Relaxed structures: P42/mnm RuO2(110) on Fm-3m ErAs(100)

4 cells of RuO2(110) on 5 of ErAs(100), with [1-1-2] along [01-3]; the film is strained by +3.1% and +1.5% in the plane and −1.1% along its normal. The learned potential PET-MAD placed the film on the substrate, for up to three pairs of terminations. DFT then relaxed up to 6 Å on each side of the interface, with the rest of the substrate held and the rest of the film rigid, and the same atoms of each slab alone.

The strained slab of P42/mnm RuO2(110) alone (64 O and 32 Ru atoms), relaxed in r2SCAN+rVV10:
96
Lattice="4.0578 8.1156 0 -8.1156 4.0578 0 0 0 25.6" pbc="T T F"
O -2.679 2.854 6.991
O -3.693 5.898 6.99
O 2.394 7.927 6.991
O -4.708 8.941 6.991
Ru -2.173 1.333 8.029
Ru -3.188 4.376 8.029
Ru 2.899 6.405 8.029
Ru -4.202 7.419 8.029
O -0.275 1.963 8.081
O -5.084 3.741 8.081
O -1.289 5.007 8.082
O 1.002 5.77 8.081
O -6.099 6.785 8.081
O -2.304 8.05 8.082
O -0.012 8.814 8.081
O -3.318 11.093 8.082
Ru 0.364 3.867 8.216
Ru -6.737 4.881 8.216
Ru -0.651 6.91 8.216
Ru -1.665 9.953 8.216
O -2.68 2.854 9.315
O -3.694 5.898 9.315
O 2.393 7.926 9.315
O -4.709 8.941 9.315
O 0.365 3.868 10.067
O -6.736 4.882 10.067
O -0.65 6.911 10.067
O -1.664 9.954 10.067
O -1.003 1.722 11.23
Ru 0.872 2.346 11.25
Ru -2.679 2.855 11.226
Ru -6.229 3.361 11.25
O -4.354 3.987 11.229
O -2.018 4.766 11.23
Ru -0.142 5.39 11.25
Ru -3.693 5.898 11.226
O 1.732 6.016 11.229
O -5.369 7.03 11.229
O -3.032 7.809 11.231
Ru 2.393 7.927 11.226
Ru -1.157 8.433 11.25
Ru -4.708 8.941 11.226
O 0.718 9.059 11.229
O -4.047 10.852 11.23
O 0.367 3.868 12.439
O -6.735 4.883 12.439
O -0.648 6.912 12.439
O -1.662 9.955 12.439
O -2.68 2.854 13.161
O -3.695 5.897 13.161
O 2.392 7.926 13.161
O -4.709 8.941 13.161
Ru -2.172 1.332 14.355
O -0.297 1.958 14.363
O -5.062 3.75 14.364
Ru 0.363 3.867 14.376
Ru -3.186 4.375 14.355
Ru -6.738 4.882 14.376
O -1.311 5.001 14.363
O 1.024 5.779 14.364
Ru 2.901 6.404 14.355
O -6.077 6.793 14.364
Ru -0.651 6.911 14.376
Ru -4.2 7.418 14.355
O -2.326 8.044 14.363
O 0.01 8.822 14.364
Ru -1.666 9.954 14.376
O -3.34 11.088 14.363
O -2.678 2.853 15.541
O -3.693 5.897 15.541
O 2.394 7.926 15.541
O -4.707 8.94 15.541
O 0.36 3.865 16.303
O -6.741 4.88 16.303
O -0.655 6.909 16.303
O -1.669 9.952 16.303
Ru -2.684 2.848 17.405
Ru -3.699 5.891 17.405
Ru 2.388 7.92 17.405
Ru -4.713 8.935 17.405
O -1.033 1.708 17.549
O -4.335 3.99 17.542
O -2.047 4.752 17.549
O 1.751 6.019 17.542
O -5.35 7.033 17.542
O -3.062 7.795 17.549
O 0.737 9.062 17.542
O -4.076 10.839 17.549
Ru 0.866 2.345 17.575
Ru -6.236 3.36 17.575
Ru -0.149 5.389 17.575
Ru -1.163 8.432 17.575
O 0.365 3.869 18.624
O -6.736 4.883 18.624
O -0.649 6.912 18.624
O -1.664 9.956 18.624
